Relaxed structures: Al0.875Ga0.125As/AlAs on AlAs(001)

Each layer is strained to the substrate's lattice, and an alloy is one quasirandom cell.

A superlattice of the two layers (Al45As48Ga3), relaxed in r2SCAN:
96
Lattice="8.0115 0 0 0 8.0115 0 0 0 33.9864" pbc="T T T"
Al 0 0 0.708
Al 4.006 0 0.711
Al 0 4.006 0.704
Ga 4.006 4.006 0.708
As 2.002 0 2.124
As 6.009 0 2.124
As 1.999 4.006 2.126
As 6.012 4.006 2.126
Al 2.004 2.002 3.541
Al 6.007 2.002 3.54
Al 2.004 6.009 3.539
Al 6.007 6.009 3.54
As 4.007 2.003 4.958
As 8.011 2.004 4.956
As 0 6.008 4.954
As 4.006 6.009 4.956
Al 0 4.007 6.372
Al 4.005 4.007 6.372
Al 0.001 8.01 6.372
Al 4.005 8.01 6.372
As 2.004 0 7.788
As 6.008 0.004 7.787
As 2.003 4.005 7.787
As 6.009 4.003 7.785
Al 2.002 2.004 9.204
Al 6.009 2.005 9.207
Al 2.002 6.007 9.2
Ga 6.008 6.008 9.204
As 0 2.002 10.62
As 4.005 2 10.618
As 0.003 6.009 10.621
As 4.002 6.012 10.62
Al 4.008 0.001 12.039
Al 8.01 0.001 12.035
Ga 4.007 4.006 12.035
Al 8.01 4.005 12.032
As 6.009 0 13.453
As 1.999 4.007 13.452
As 6.012 4.006 13.454
As 2.003 8.01 13.451
Al 2.004 2.002 14.866
Al 6.007 2.002 14.867
Al 2.004 6.009 14.867
Al 6.007 6.009 14.867
As 0 2.004 16.282
As 4.006 2.003 16.284
As 0 6.007 16.282
As 4.006 6.009 16.284
Al 0 0 17.698
Al 4.006 0 17.7
Al 0 4.006 17.699
Al 4.006 4.006 17.7
As 2.003 0 19.115
As 6.009 0 19.115
As 2.003 4.006 19.116
As 6.009 4.006 19.116
Al 2.003 2.003 20.532
Al 6.009 2.003 20.532
Al 2.003 6.009 20.532
Al 6.009 6.009 20.532
As 0 2.003 21.948
As 4.006 2.003 21.948
As 0 6.009 21.948
As 4.006 6.009 21.948
Al 0 0 23.364
Al 4.006 0 23.364
Al 0 4.006 23.364
Al 4.006 4.006 23.364
As 2.003 0 24.781
As 6.009 0 24.781
As 2.003 4.006 24.781
As 6.009 4.006 24.781
Al 2.003 2.003 26.197
Al 6.009 2.003 26.197
Al 2.003 6.009 26.197
Al 6.009 6.009 26.197
As 0 2.003 27.614
As 4.006 2.003 27.613
As 0 6.009 27.614
As 4.006 6.009 27.613
Al 0 0 29.031
Al 4.006 0 29.029
Al 0 4.006 29.029
Al 4.006 4.006 29.029
As 2.004 0 30.447
As 6.008 0 30.447
As 2.003 4.006 30.445
As 6.009 4.006 30.445
Al 2.002 2.004 31.862
Al 6.009 2.004 31.862
Al 2.002 6.007 31.862
Al 6.009 6.007 31.862
As 0 2.003 33.278
As 4.006 2 33.276
As 0 6.009 33.278
As 4.006 6.012 33.276
